Relaxed surfaces of ScLiF4 (Pbcn)

Miller indices refer to the conventional cell with roughly a = 4.8 Å, b = 11.6 Å, c = 5.0 Å. A slab's termination, or an adsorbate's site, needn't be the most stable one. Unless it was free, the lattice is the bulk crystal's, which may come from another functional.

A (010) slab (16 F, 4 Li and 4 Sc atoms), relaxed in r2SCAN:
24
Lattice="4.6693 0 0 0 4.8982 0 0 0 25.2132" pbc="T T F"
F 1.265 0.189 7.496
F 3.405 2.26 7.496
Li 0 3.674 7.633
Sc 2.335 1.225 8.732
F 1.001 2.766 9.033
F 3.668 4.582 9.033
F 1.293 0.341 10.366
F 3.377 2.108 10.366
Sc 0 3.674 10.664
Li 2.335 1.225 11.938
F 1.204 2.802 11.921
F 3.466 4.545 11.921
F 1.204 0.353 13.292
F 3.466 2.096 13.292
Li 2.335 3.674 13.276
Sc 0 1.225 14.549
F 1.293 2.79 14.847
F 3.377 4.557 14.847
F 1.001 0.317 16.181
F 3.668 2.133 16.181
Sc 2.335 3.674 16.482
Li 0 1.225 17.581
F 1.265 2.638 17.717
F 3.405 4.709 17.717

A (021) slab (48 F, 12 Li and 12 Sc atoms), relaxed in r2SCAN:
72
Lattice="4.6693 0 0 0 15.1906 0 0 0 25.8412" pbc="T T F"
F 3.435 7.342 7.495
F 3.569 14.938 7.495
Li 4.658 5.871 7.923
Li 2.346 13.466 7.923
F 1.205 4.374 7.977
F 1.13 11.969 7.977
F 3.52 2.449 8.436
F 3.484 10.044 8.436
Sc 4.472 0.7 8.902
Sc 2.532 8.296 8.902
F 1.084 6.963 8.982
F 1.25 14.559 8.982
F 3.56 5.254 9.344
F 3.444 12.85 9.344
Sc 2.297 3.744 9.429
Sc 0.037 11.339 9.429
F 1.203 1.995 9.736
F 1.132 9.591 9.736
F 3.409 0.274 10.431
F 3.595 7.869 10.431
Li 0.061 6.304 10.561
Li 2.274 13.899 10.561
F 1.066 4.566 10.875
F 1.268 12.161 10.875
F 3.382 3.058 11.158
F 3.622 10.653 11.158
Li 2.311 1.301 11.594
Li 0.024 8.896 11.594
F 1.16 7.31 11.794
F 1.175 14.905 11.794
F 3.61 5.657 12.232
F 3.394 13.252 12.232
Sc 4.662 3.877 12.543
Sc 2.342 11.472 12.543
F 1.204 2.35 12.712
F 1.13 9.945 12.712
F 3.465 0.809 13.129
F 3.539 8.404 13.129
Sc 2.327 6.878 13.298
Sc 0.007 14.473 13.298
F 1.275 5.097 13.61
F 1.06 12.692 13.61
F 3.494 3.444 14.047
F 3.51 11.039 14.047
Li 2.358 1.858 14.248
Li 4.646 9.453 14.248
F 1.287 0.101 14.683
F 1.048 7.696 14.683
F 3.401 6.188 14.966
F 3.603 13.783 14.966
Li 2.395 4.451 15.28
Li 4.609 12.046 15.28
F 1.26 2.885 15.41
F 1.074 10.48 15.41
F 3.466 1.163 16.106
F 3.538 8.759 16.106
Sc 4.632 7.01 16.412
Sc 2.372 14.606 16.412
F 1.225 5.5 16.497
F 1.109 13.095 16.497
Sc 0.197 2.459 16.939
F 3.419 3.791 16.859
Sc 2.137 10.054 16.939
F 3.585 11.386 16.859
F 1.149 0.71 17.406
F 1.186 8.305 17.406
Li 2.324 4.883 17.918
F 3.54 6.38 17.864
Li 0.011 12.478 17.918
F 3.464 13.975 17.864
F 1.1 3.412 18.347
F 1.235 11.007 18.347
